Relaxed structures from a DFT study of interstitial Se inside the layer in free-standing monolayer WSe2 (2H) under 2% biaxial tension

They can include metastable forms and reference structures, such as a clean host or a free molecule. Learned potentials proposed many of the starting structures, and made any amorphous part.

A slab (Se73W36, charge -1, net moment 1 μB), relaxed in r2SCAN+rVV10:
109
Lattice="20.191 0 0 -10.0955 17.4859 0 0 0 19" pbc="T T F"
Se -7.971 16.273 7.442
Se 1.696 5.007 7.821
Se -1.682 5.109 7.768
Se -5.03 10.684 7.848
Se -1.679 10.712 7.847
Se 1.669 10.701 7.845
Se 6.618 13.524 7.82
Se -3.314 13.578 7.838
Se -0.013 13.594 7.847
Se 4.837 16.398 7.77
Se -1.663 16.51 7.849
Se 3.326 1.905 7.92
Se 13.493 1.924 7.876
Se 16.964 1.871 7.936
Se 6.731 1.956 7.857
Se 10.105 1.953 7.861
Se 0.001 2.208 7.861
Se 5.047 4.864 7.867
Se 8.422 4.862 7.863
Se 11.8 4.852 7.864
Se 15.179 4.851 7.875
Se -3.379 7.843 7.853
Se 3.38 7.811 7.852
Se 6.741 7.773 7.857
Se 10.101 7.772 7.863
Se 13.461 7.771 7.861
Se 0.011 7.871 7.853
Se 5.028 10.666 7.853
Se 8.413 10.694 7.865
Se 11.77 10.69 7.856
Se -6.633 13.528 7.865
Se 3.293 13.552 7.853
Se 10.115 13.666 7.922
Se 8.193 16.397 7.857
Se -4.926 16.474 7.862
Se 1.62 16.5 7.851
W 6.791 0.009 9.5
W 10.078 0.003 9.5
W 18.877 0.764 9.501
W 5.054 2.916 9.5
W 8.417 2.918 9.5
W 11.797 2.907 9.501
W 15.197 2.894 9.501
W 1.713 3.149 9.501
W -1.637 3.347 9.501
W 6.736 5.836 9.501
W 10.111 5.827 9.501
W 13.481 5.83 9.501
W -3.339 5.924 9.501
W 3.371 5.89 9.5
W -0.002 5.955 9.5
W 5.055 8.747 9.5
W 8.415 8.746 9.501
W 11.782 8.75 9.501
W -5.055 8.77 9.5
W -1.688 8.802 9.5
W 1.699 8.793 9.5
W 3.336 11.631 9.5
W 6.69 11.631 9.5
W 13.486 11.608 9.5
W -3.349 11.661 9.5
W -0.005 11.667 9.5
W 10.102 11.661 9.501
W 8.228 14.449 9.501
W -4.954 14.526 9.5
W 4.948 14.518 9.5
W -8.227 14.62 9.5
W -1.67 14.566 9.5
W 1.636 14.558 9.5
Se -9.182 16.975 9.501
W 6.387 17.243 9.501
W -6.662 17.313 9.5
W 3.301 17.421 9.501
Se 3.326 1.904 11.081
Se 13.493 1.924 11.125
Se 16.964 1.871 11.066
Se 6.731 1.956 11.144
Se 10.105 1.953 11.14
Se 0.001 2.208 11.14
Se 5.047 4.864 11.134
Se 8.422 4.862 11.138
Se 11.799 4.852 11.137
Se 15.179 4.851 11.126
Se -3.379 7.844 11.148
Se 3.379 7.811 11.148
Se 6.741 7.773 11.144
Se 10.101 7.772 11.138
Se 13.461 7.771 11.14
Se 0.011 7.871 11.147
Se 5.028 10.666 11.148
Se 8.413 10.694 11.136
Se 11.771 10.69 11.145
Se -6.633 13.529 11.136
Se 3.293 13.552 11.147
Se 10.115 13.666 11.079
Se 8.193 16.397 11.144
Se -4.926 16.474 11.139
Se 1.62 16.5 11.15
Se 1.696 5.007 11.18
Se -1.682 5.109 11.233
Se -5.03 10.684 11.152
Se -1.679 10.712 11.153
Se 1.669 10.702 11.156
Se 6.618 13.524 11.181
Se -3.314 13.578 11.163
Se -0.013 13.594 11.153
Se 4.837 16.398 11.231
Se -1.663 16.51 11.151
Se -7.973 16.273 11.558

A slab (Se73W36, charge -1, net moment 1 μB), relaxed in r2SCAN+rVV10:
109
Lattice="20.191 0 0 -10.0955 17.4859 0 0 0 19" pbc="T T F"
Se -7.902 16.221 7.429
Se -0.011 2.217 7.817
Se 1.686 4.994 7.821
Se -1.705 5.068 7.789
Se -3.381 7.823 7.849
Se 0.004 7.849 7.849
Se -5.023 10.666 7.847
Se -1.674 10.695 7.847
Se 1.67 10.694 7.843
Se 6.614 13.53 7.822
Se -3.3 13.563 7.833
Se -0.003 13.589 7.847
Se 3.3 13.558 7.849
Se 4.853 16.43 7.789
Se 8.169 16.388 7.817
Se -1.653 16.503 7.847
Se 1.63 16.503 7.849
Se 3.309 1.888 7.92
Se 13.472 1.941 7.861
Se 16.914 1.893 7.934
Se 6.724 1.95 7.854
Se 10.094 1.951 7.857
Se 15.151 4.849 7.861
Se 5.034 4.852 7.866
Se 8.409 4.86 7.859
Se 11.779 4.857 7.86
Se 3.371 7.804 7.851
Se 6.732 7.771 7.856
Se 10.091 7.775 7.859
Se 13.453 7.77 7.857
Se 5.023 10.665 7.851
Se 8.411 10.701 7.866
Se 11.769 10.689 7.854
Se -6.615 13.508 7.865
Se 10.115 13.677 7.92
Se -4.91 16.461 7.865
W 6.805 0.004 9.499
W 10.085 0.001 9.499
W 19.013 0.68 9.495
W 5.041 2.9 9.499
W 8.409 2.916 9.499
W 11.782 2.911 9.498
W 15.165 2.902 9.499
W 1.685 3.13 9.499
W -1.648 3.269 9.5
W 6.724 5.831 9.499
W 10.094 5.83 9.498
W 13.465 5.828 9.498
W -3.38 5.905 9.499
W -0.012 5.939 9.499
W 3.36 5.881 9.499
W 5.047 8.744 9.499
W 8.409 8.748 9.499
W 11.775 8.746 9.499
W -5.053 8.752 9.499
W -1.687 8.781 9.499
W 1.688 8.782 9.499
W -3.341 11.648 9.499
W 3.335 11.634 9.499
W 6.683 11.636 9.499
W 13.495 11.591 9.499
W -0.001 11.658 9.499
W 10.105 11.672 9.499
W -4.933 14.506 9.499
W 4.946 14.528 9.499
W 8.228 14.464 9.499
W -8.212 14.601 9.5
W -1.662 14.556 9.499
W 1.648 14.557 9.499
Se -9.174 16.955 9.5
W -6.655 17.298 9.5
W 6.441 17.28 9.5
W 3.292 17.462 9.499
Se 3.309 1.888 11.079
Se 13.471 1.942 11.136
Se 16.911 1.894 11.064
Se 6.724 1.951 11.144
Se 10.094 1.951 11.14
Se 15.15 4.849 11.136
Se 5.035 4.852 11.132
Se 8.409 4.86 11.138
Se 11.779 4.857 11.136
Se -3.381 7.823 11.149
Se 0.004 7.849 11.15
Se 3.371 7.804 11.147
Se 6.732 7.771 11.142
Se 10.091 7.774 11.138
Se 13.453 7.769 11.14
Se 5.023 10.665 11.147
Se 8.411 10.701 11.132
Se 11.769 10.688 11.144
Se -6.615 13.508 11.134
Se 3.3 13.558 11.15
Se 10.115 13.677 11.079
Se -4.909 16.461 11.134
Se 1.63 16.503 11.149
Se -0.013 2.214 11.178
Se 1.686 4.993 11.177
Se -1.706 5.068 11.21
Se -5.023 10.666 11.152
Se -1.674 10.695 11.151
Se 1.67 10.694 11.155
Se 6.614 13.53 11.177
Se -3.3 13.563 11.165
Se -0.003 13.589 11.151
Se 4.853 16.43 11.21
Se 8.171 16.39 11.178
Se -1.652 16.503 11.152
Se -7.902 16.22 11.571

A slab (Se73W36, charge -1, net moment 3 μB), relaxed in r2SCAN+rVV10:
109
Lattice="20.191 0 0 -10.0955 17.4859 0 0 0 19" pbc="T T F"
Se 0 2.305 7.434
Se -1.718 4.959 7.726
Se 1.719 4.958 7.726
Se 0 7.82 7.747
Se 3.38 1.896 7.806
Se 6.733 1.939 7.766
Se 10.097 1.946 7.753
Se 13.46 1.939 7.766
Se 16.812 1.898 7.805
Se 5.06 4.867 7.759
Se 8.419 4.868 7.766
Se 11.774 4.868 7.767
Se 15.132 4.868 7.76
Se -3.378 7.809 7.767
Se 3.379 7.808 7.766
Se 6.74 7.787 7.798
Se 10.097 7.795 7.818
Se 13.453 7.788 7.799
Se -5.058 10.695 7.841
Se -1.688 10.698 7.781
Se 1.689 10.697 7.78
Se 5.059 10.693 7.839
Se -3.368 13.586 7.819
Se 0.001 13.587 7.774
Se 3.369 13.586 7.818
Se -1.668 16.496 7.758
Se 1.672 16.497 7.758
Se 8.424 10.716 7.903
Se 11.77 10.717 7.904
Se -6.727 13.58 7.936
Se 6.726 13.578 7.93
Se -5.025 16.475 7.863
Se 5.029 16.475 7.861
Se -8.322 16.449 8.006
Se 8.323 16.449 8
Se 10.097 13.662 8.185
W -0.002 0.495 9.093
W -1.655 3.002 9.33
W 1.655 3.001 9.33
W 5.056 2.933 9.406
W 8.418 2.918 9.398
W 11.775 2.918 9.399
W 15.136 2.933 9.407
W 6.734 5.826 9.414
W 10.096 5.823 9.422
W 13.458 5.827 9.414
W -3.383 5.869 9.398
W 0.001 5.882 9.371
W 3.385 5.868 9.397
W -5.037 8.73 9.445
W 5.038 8.729 9.443
W -1.68 8.754 9.412
W 1.681 8.754 9.411
W 0.001 11.651 9.423
W -1.658 14.564 9.425
W 1.661 14.565 9.425
W -3.3 17.481 9.419
W 0.002 17.483 9.396
W 3.304 17.481 9.42
W 8.401 8.724 9.476
W 11.792 8.725 9.478
W -6.688 11.625 9.55
W -3.338 11.644 9.458
W 3.34 11.643 9.457
W 6.689 11.624 9.547
W -4.988 14.521 9.528
W 4.99 14.52 9.525
W 10.096 11.565 9.613
W -6.623 17.48 9.556
W 6.628 17.48 9.552
W -8.177 14.484 9.783
W 8.174 14.482 9.777
Se 10.093 15.979 10.479
Se 10.097 1.946 11.036
Se 0 2.041 10.994
Se 3.343 2.032 11.044
Se 6.744 1.958 11.044
Se 13.45 1.958 11.045
Se 16.849 2.032 11.043
Se -1.68 4.901 11.01
Se 1.682 4.901 11.01
Se 5.047 4.866 11.047
Se 15.146 4.867 11.048
Se 0.001 7.778 11.046
Se 8.413 4.845 11.052
Se 11.779 4.845 11.052
Se 6.71 7.732 11.087
Se 10.096 7.73 11.095
Se 13.482 7.733 11.088
Se -3.345 7.769 11.068
Se 3.346 7.768 11.067
Se -4.977 10.624 11.125
Se 4.979 10.623 11.123
Se -1.655 10.668 11.078
Se 1.657 10.667 11.078
Se -3.271 13.571 11.116
Se 0.001 13.588 11.069
Se 3.274 13.571 11.114
Se -4.878 16.51 11.126
Se -1.637 16.515 11.061
Se 1.641 16.514 11.061
Se 4.884 16.508 11.125
Se 8.363 10.593 11.186
Se 11.828 10.594 11.187
Se -6.51 13.455 11.304
Se 6.511 13.452 11.3
Se 10.093 13.349 11.375
Se -7.782 16.413 11.566
Se 7.787 16.407 11.564

A slab (Se73W36, charge -1, net moment 1 μB), relaxed in HSE06:
109
Lattice="20.1177 0 0 -10.0589 17.4225 0 0 0 19" pbc="T T F"
Se -7.867 16.157 7.451
Se -0.008 2.213 7.827
Se 1.683 4.984 7.822
Se -1.695 5.053 7.795
Se 1.666 10.653 7.849
Se -3.28 13.508 7.837
Se 6.584 13.473 7.823
Se 8.137 16.323 7.828
Se 4.835 16.364 7.795
Se 3.3 1.879 7.93
Se 6.704 1.941 7.858
Se 10.06 1.942 7.863
Se 13.424 1.932 7.867
Se 16.858 1.882 7.943
Se 5.02 4.834 7.872
Se 8.381 4.841 7.865
Se 11.739 4.838 7.866
Se 15.098 4.831 7.867
Se 6.71 7.741 7.862
Se 10.057 7.744 7.865
Se 13.407 7.739 7.863
Se -3.366 7.794 7.854
Se 0.006 7.823 7.853
Se 3.362 7.776 7.857
Se -5.001 10.625 7.853
Se 5.006 10.623 7.857
Se 11.73 10.646 7.858
Se -1.664 10.655 7.852
Se 8.383 10.658 7.872
Se -6.579 13.455 7.867
Se 0 13.536 7.852
Se 3.287 13.505 7.853
Se 10.081 13.625 7.929
Se -4.882 16.393 7.867
Se -1.643 16.441 7.853
Se 1.626 16.441 7.854
W 6.782 0.002 9.501
W 18.953 0.673 9.497
W 5.03 2.888 9.501
W 8.381 2.904 9.501
W 11.741 2.899 9.501
W 15.11 2.891 9.501
W 1.687 3.134 9.5
W -1.639 3.257 9.501
W 6.704 5.808 9.501
W 10.06 5.807 9.501
W 13.418 5.805 9.501
W -3.367 5.884 9.501
W -0.009 5.924 9.501
W 3.352 5.861 9.501
W -5.032 8.718 9.501
W -1.678 8.749 9.501
W 1.684 8.749 9.502
W 5.032 8.71 9.502
W 8.38 8.713 9.501
W 11.735 8.712 9.501
W 13.448 11.548 9.501
W -3.324 11.603 9.501
W 0.002 11.614 9.502
W 3.324 11.59 9.502
W 6.66 11.588 9.501
W 10.073 11.624 9.501
W -4.904 14.446 9.501
W 8.19 14.396 9.5
W -8.171 14.536 9.5
W -1.652 14.499 9.501
W 1.643 14.501 9.501
W 4.924 14.468 9.501
Se -9.123 16.883 9.498
W -6.615 17.23 9.5
W 6.419 17.214 9.501
W -0.007 17.421 9.501
W 3.28 17.396 9.501
Se 3.3 1.879 11.071
Se 6.704 1.941 11.143
Se 10.06 1.942 11.139
Se 13.424 1.932 11.135
Se 16.857 1.883 11.058
Se 5.02 4.833 11.131
Se 8.382 4.841 11.137
Se 11.739 4.837 11.136
Se 15.098 4.83 11.134
Se 6.711 7.741 11.141
Se 10.057 7.743 11.137
Se 13.407 7.739 11.139
Se -3.366 7.794 11.148
Se 0.006 7.823 11.15
Se 3.362 7.775 11.146
Se -5.002 10.625 11.149
Se 5.006 10.623 11.146
Se 11.73 10.646 11.143
Se 8.384 10.658 11.131
Se -6.58 13.455 11.134
Se 10.081 13.625 11.072
Se -4.883 16.393 11.134
Se -1.643 16.441 11.149
Se 1.626 16.441 11.148
Se -0.009 2.21 11.172
Se 1.682 4.983 11.18
Se -1.695 5.052 11.207
Se -1.665 10.655 11.151
Se 1.666 10.653 11.154
Se -3.28 13.509 11.165
Se -0.001 13.537 11.151
Se 3.287 13.506 11.15
Se 6.585 13.474 11.179
Se 8.14 16.325 11.171
Se 4.835 16.365 11.207
Se -7.868 16.158 11.549

A slab (Se73W36, charge -2), relaxed in r2SCAN+rVV10:
109
Lattice="20.191 0 0 -10.0955 17.4859 0 0 0 19" pbc="T T F"
Se -8.063 16.321 7.359
Se 1.698 4.986 7.834
Se -1.693 5.102 7.769
Se -5.024 10.683 7.833
Se 1.668 10.703 7.84
Se 6.64 13.532 7.835
Se -3.338 13.589 7.848
Se 4.841 16.411 7.77
Se -1.663 16.505 7.836
Se 3.346 1.864 7.944
Se 13.495 1.934 7.868
Se 16.965 1.87 7.934
Se 6.736 1.962 7.858
Se 10.104 1.953 7.863
Se 0.01 2.202 7.853
Se 15.172 4.842 7.868
Se 5.044 4.873 7.855
Se 8.416 4.869 7.863
Se 11.795 4.853 7.862
Se -3.38 7.839 7.855
Se 3.375 7.81 7.852
Se 6.732 7.775 7.854
Se 10.09 7.769 7.863
Se 13.461 7.766 7.863
Se 0.014 7.862 7.853
Se -1.681 10.713 7.851
Se 5.027 10.669 7.852
Se 8.402 10.685 7.852
Se 11.768 10.675 7.857
Se -6.652 13.513 7.856
Se -0.016 13.596 7.851
Se 3.303 13.554 7.853
Se 10.164 13.655 7.942
Se 8.208 16.388 7.852
Se -4.926 16.491 7.851
Se 1.624 16.503 7.855
W 6.823 0.02 9.499
W 18.886 0.763 9.501
W 5.075 2.944 9.499
W 8.416 2.926 9.499
W 11.802 2.909 9.499
W 15.201 2.888 9.499
W 1.71 3.106 9.499
W -1.633 3.334 9.499
W 6.722 5.843 9.499
W 10.107 5.826 9.499
W 13.481 5.818 9.499
W -3.359 5.911 9.499
W -0.01 5.944 9.499
W 3.374 5.889 9.499
W 5.051 8.748 9.499
W 8.4 8.749 9.499
W 11.773 8.739 9.499
W -5.053 8.78 9.499
W -1.682 8.795 9.499
W 1.698 8.798 9.499
W 3.334 11.628 9.499
W 6.693 11.627 9.499
W 10.087 11.616 9.499
W 13.494 11.567 9.499
W -3.361 11.656 9.499
W -0.001 11.665 9.499
W -4.989 14.542 9.499
W 4.954 14.532 9.499
W 8.273 14.464 9.499
W -1.674 14.576 9.499
W 1.646 14.555 9.499
W -8.167 14.712 9.499
Se -9.175 16.967 9.5
W -6.715 17.206 9.499
W 6.404 17.243 9.499
W 3.305 17.447 9.499
W -0.027 17.481 9.499
Se 3.346 1.863 11.054
Se 13.495 1.934 11.13
Se 16.964 1.87 11.065
Se 6.736 1.962 11.14
Se 10.104 1.953 11.135
Se 0.01 2.204 11.146
Se 15.172 4.842 11.131
Se 5.044 4.873 11.142
Se 8.416 4.869 11.135
Se 11.795 4.853 11.136
Se -3.38 7.839 11.143
Se 3.375 7.81 11.146
Se 6.732 7.775 11.144
Se 10.09 7.769 11.135
Se 13.461 7.767 11.135
Se 0.014 7.862 11.145
Se -1.681 10.713 11.147
Se 5.027 10.669 11.146
Se 8.402 10.686 11.146
Se 11.769 10.675 11.14
Se -6.653 13.513 11.141
Se -3.338 13.59 11.15
Se -0.016 13.596 11.147
Se 3.303 13.554 11.145
Se 10.164 13.656 11.055
Se 8.207 16.387 11.147
Se -4.926 16.491 11.146
Se 1.624 16.503 11.143
Se 1.698 4.986 11.164
Se -1.693 5.103 11.229
Se -5.025 10.683 11.164
Se 1.668 10.703 11.158
Se 6.64 13.532 11.163
Se 4.841 16.41 11.228
Se -1.663 16.505 11.161
Se -8.06 16.32 11.641

A slab (Se73W36), relaxed in r2SCAN+rVV10:
109
Lattice="20.191 0 0 -10.0955 17.4859 0 0 0 19" pbc="T T F"
Se 8.411 16.514 6.783
Se 0.006 1.944 8.911
Se 3.365 1.942 8.919
Se 6.731 1.943 8.912
Se 10.096 1.944 8.912
Se 13.462 1.942 8.918
Se 16.821 1.944 8.91
Se -1.682 4.851 8.916
Se 1.685 4.858 8.911
Se 5.049 4.856 8.912
Se 8.414 4.857 8.913
Se 11.778 4.856 8.912
Se 15.142 4.858 8.911
Se -3.365 7.771 8.909
Se 0.001 7.77 8.908
Se 3.367 7.771 8.911
Se 6.732 7.771 8.912
Se 10.095 7.771 8.912
Se 13.46 7.771 8.912
Se -5.048 10.686 8.909
Se -1.682 10.686 8.909
Se 1.684 10.686 8.908
Se 5.048 10.684 8.911
Se 8.414 10.687 8.919
Se 11.779 10.684 8.912
Se -6.735 13.603 8.917
Se -3.365 13.6 8.909
Se 0.001 13.6 8.908
Se 3.371 13.603 8.916
Se 6.733 13.594 8.91
Se 10.095 13.595 8.912
Se -8.408 16.518 8.912
Se -5.045 16.515 8.912
Se -1.682 16.515 8.912
Se 1.681 16.515 8.911
Se 5.044 16.519 8.91
Se 8.413 16.514 9.021
W 0.054 0.031 10.575
W 6.731 0.001 10.554
W 10.096 0.001 10.554
W 16.772 0.031 10.574
W 1.678 2.921 10.559
W 5.051 2.916 10.556
W 8.414 2.913 10.555
W 11.776 2.915 10.556
W 15.149 2.921 10.558
W 18.509 2.904 10.559
W -3.368 5.83 10.553
W 0.004 5.83 10.553
W 3.367 5.828 10.554
W 6.73 5.829 10.555
W 10.097 5.829 10.555
W 13.46 5.828 10.554
W -5.046 8.744 10.552
W -1.682 8.742 10.551
W 1.682 8.743 10.551
W 5.049 8.742 10.554
W 8.414 8.74 10.556
W 11.778 8.742 10.554
W -6.73 11.653 10.554
W -3.365 11.658 10.551
W 0.002 11.657 10.55
W 3.366 11.653 10.552
W 6.723 11.658 10.558
W 10.104 11.658 10.559
W 8.414 14.509 10.574
W -5.044 14.573 10.554
W -1.682 14.57 10.552
W 1.68 14.573 10.552
W 5.056 14.576 10.558
W 11.77 14.576 10.56
W -6.727 17.478 10.559
W 3.363 17.478 10.558
Se 3.367 1.944 12.196
Se 6.732 1.943 12.198
Se 10.095 1.943 12.198
Se 13.46 1.943 12.195
Se 0.006 1.961 12.217
Se 16.82 1.961 12.216
Se -1.682 4.858 12.192
Se 1.685 4.863 12.199
Se 5.049 4.858 12.198
Se 8.414 4.857 12.196
Se 11.778 4.858 12.198
Se 15.142 4.863 12.198
Se -3.364 7.773 12.195
Se 0 7.773 12.194
Se 3.365 7.772 12.194
Se 6.73 7.771 12.198
Se 10.097 7.77 12.198
Se 13.463 7.772 12.195
Se -5.045 10.685 12.195
Se -1.682 10.685 12.192
Se 1.682 10.685 12.194
Se 5.044 10.681 12.198
Se 8.413 10.685 12.196
Se 11.783 10.681 12.199
Se -6.728 13.599 12.193
Se -3.363 13.598 12.195
Se 0 13.599 12.194
Se 3.365 13.599 12.191
Se 6.717 13.587 12.216
Se 10.109 13.586 12.217
Se -8.394 16.51 12.217
Se -5.041 16.513 12.199
Se -1.682 16.513 12.195
Se 1.677 16.512 12.198
Se 5.03 16.509 12.216
Se 8.413 16.514 12.162

A slab (Se73W36), relaxed in HSE06:
109
Lattice="20.1177 0 0 -10.0589 17.4225 0 0 0 19" pbc="T T F"
Se 8.384 16.453 6.78
Se 0.007 1.939 8.923
Se 3.353 1.935 8.933
Se 6.706 1.937 8.927
Se 10.059 1.937 8.927
Se 13.411 1.936 8.931
Se 16.759 1.94 8.921
Se -1.676 4.835 8.93
Se 1.679 4.841 8.925
Se 5.031 4.839 8.927
Se 8.383 4.84 8.928
Se 11.735 4.839 8.927
Se 15.087 4.842 8.924
Se -3.353 7.743 8.923
Se 0 7.743 8.923
Se 3.354 7.743 8.926
Se 6.707 7.743 8.927
Se 10.058 7.743 8.927
Se 13.412 7.743 8.926
Se -5.029 10.647 8.924
Se -1.676 10.647 8.924
Se 1.677 10.647 8.923
Se 5.029 10.644 8.924
Se 8.384 10.647 8.932
Se 11.737 10.645 8.925
Se 6.707 13.544 8.921
Se 10.06 13.544 8.923
Se -6.71 13.553 8.931
Se -3.353 13.551 8.924
Se 0 13.551 8.923
Se 3.356 13.553 8.929
Se -8.375 16.458 8.923
Se -5.026 16.455 8.926
Se -1.677 16.455 8.927
Se 1.673 16.455 8.924
Se 5.023 16.459 8.92
Se 8.383 16.455 9.023
W 0.05 0.029 10.578
W 6.706 0.001 10.566
W 10.059 0.001 10.565
W 16.715 0.029 10.577
W 1.672 2.91 10.569
W 5.032 2.905 10.567
W 8.382 2.903 10.566
W 11.733 2.905 10.567
W 15.093 2.911 10.567
W 18.441 2.894 10.567
W -3.356 5.809 10.564
W 0.004 5.809 10.564
W 3.354 5.807 10.565
W 6.706 5.808 10.566
W 10.06 5.808 10.567
W 13.411 5.807 10.565
W -5.028 8.712 10.563
W -1.676 8.71 10.562
W 1.676 8.712 10.563
W 5.031 8.711 10.565
W 8.383 8.709 10.567
W 11.735 8.711 10.566
W -6.705 11.611 10.565
W -3.353 11.615 10.563
W 0.001 11.615 10.562
W 3.353 11.611 10.563
W 6.698 11.616 10.567
W 10.068 11.616 10.569
W -5.026 14.521 10.565
W -1.676 14.517 10.563
W 1.673 14.52 10.563
W 5.038 14.524 10.565
W 8.383 14.461 10.577
W 11.727 14.524 10.569
W -6.702 17.415 10.568
W 3.35 17.415 10.567
Se 3.354 1.936 12.203
Se 6.707 1.936 12.206
Se 10.058 1.936 12.206
Se 13.412 1.936 12.201
Se 0.005 1.952 12.22
Se 16.759 1.952 12.219
Se -1.676 4.839 12.198
Se 1.678 4.845 12.206
Se 5.03 4.84 12.206
Se 8.383 4.84 12.204
Se 11.735 4.84 12.206
Se 15.088 4.845 12.205
Se -3.352 7.744 12.202
Se 0 7.744 12.202
Se 3.352 7.744 12.202
Se 6.706 7.743 12.206
Se 10.06 7.743 12.206
Se 13.413 7.744 12.202
Se -5.028 10.647 12.203
Se -1.676 10.647 12.2
Se 1.676 10.647 12.202
Se 5.026 10.644 12.205
Se 8.382 10.647 12.202
Se 11.74 10.643 12.206
Se -3.352 13.549 12.203
Se 0 13.55 12.202
Se 6.695 13.539 12.217
Se 10.07 13.539 12.22
Se -6.706 13.551 12.2
Se 3.354 13.551 12.197
Se -8.366 16.452 12.22
Se -5.024 16.453 12.207
Se -1.676 16.453 12.203
Se 1.671 16.452 12.205
Se 5.013 16.45 12.218
Se 8.381 16.454 12.165

A slab (Se73W36), relaxed in HSE06:
109
Lattice="20.1177 0 0 -10.0589 17.4225 0 0 0 19" pbc="T T F"
Se -7.928 16.192 7.469
Se 1.689 4.963 7.838
Se -1.687 5.085 7.779
Se -5.006 10.631 7.849
Se -1.667 10.659 7.85
Se 1.666 10.653 7.845
Se -3.295 13.517 7.839
Se -0.006 13.537 7.85
Se 6.606 13.478 7.838
Se 4.811 16.342 7.779
Se -1.651 16.442 7.849
Se 3.321 1.895 7.909
Se 6.713 1.939 7.859
Se 10.068 1.939 7.862
Se 13.439 1.926 7.868
Se 16.899 1.858 7.936
Se -0.003 2.198 7.858
Se 5.03 4.834 7.871
Se 8.391 4.838 7.862
Se 11.749 4.832 7.865
Se 15.11 4.821 7.868
Se 6.718 7.737 7.86
Se 10.065 7.737 7.862
Se 13.414 7.734 7.862
Se -3.365 7.803 7.853
Se 0.016 7.829 7.852
Se 3.368 7.772 7.854
Se 5.012 10.62 7.854
Se 11.736 10.64 7.859
Se 8.388 10.65 7.872
Se -6.6 13.468 7.866
Se 3.287 13.494 7.852
Se 10.078 13.6 7.909
Se 8.152 16.326 7.857
Se -4.905 16.404 7.866
Se 1.618 16.435 7.852
W 18.803 0.758 9.5
W 5.033 2.885 9.5
W 8.391 2.903 9.5
W 11.753 2.893 9.5
W 15.136 2.876 9.5
W 1.702 3.086 9.5
W -1.635 3.312 9.5
W 6.715 5.805 9.5
W 10.069 5.802 9.5
W 13.43 5.798 9.5
W -3.357 5.89 9.5
W -0.003 5.926 9.5
W 3.359 5.857 9.5
W -5.032 8.725 9.5
W 5.039 8.706 9.5
W 8.39 8.705 9.5
W 11.74 8.704 9.5
W -1.674 8.753 9.5
W 1.693 8.751 9.5
W -6.671 11.558 9.5
W -3.331 11.607 9.5
W 0.001 11.615 9.5
W 3.327 11.58 9.5
W 6.666 11.586 9.5
W 10.077 11.622 9.5
W 8.238 14.406 9.5
W -8.206 14.527 9.501
W -4.928 14.46 9.5
W -1.658 14.504 9.5
W 1.642 14.496 9.5
W 4.926 14.462 9.5
Se -9.141 16.894 9.5
W 6.372 17.183 9.5
W -6.625 17.265 9.501
W -3.285 17.42 9.5
W -0.013 17.418 9.5
W 3.278 17.384 9.5
Se 3.321 1.895 11.092
Se 6.713 1.939 11.141
Se 10.068 1.939 11.138
Se 13.439 1.926 11.131
Se 16.899 1.858 11.064
Se -0.003 2.198 11.143
Se 5.03 4.834 11.129
Se 8.391 4.838 11.138
Se 11.749 4.832 11.135
Se 15.11 4.821 11.132
Se 6.718 7.737 11.14
Se 10.065 7.737 11.138
Se 13.414 7.734 11.138
Se -3.365 7.803 11.147
Se 0.016 7.829 11.148
Se 3.368 7.772 11.146
Se 5.012 10.62 11.146
Se 11.736 10.639 11.141
Se -1.667 10.659 11.149
Se 8.388 10.65 11.129
Se -6.599 13.468 11.134
Se -0.006 13.537 11.149
Se 3.287 13.494 11.148
Se 10.078 13.599 11.092
Se 8.153 16.326 11.144
Se -4.904 16.403 11.134
Se 1.618 16.435 11.147
Se 1.689 4.963 11.163
Se -1.688 5.085 11.22
Se -5.005 10.631 11.15
Se 1.666 10.653 11.154
Se -3.294 13.517 11.16
Se 6.606 13.478 11.163
Se 4.811 16.342 11.22
Se -1.651 16.441 11.15
Se -7.929 16.192 11.531
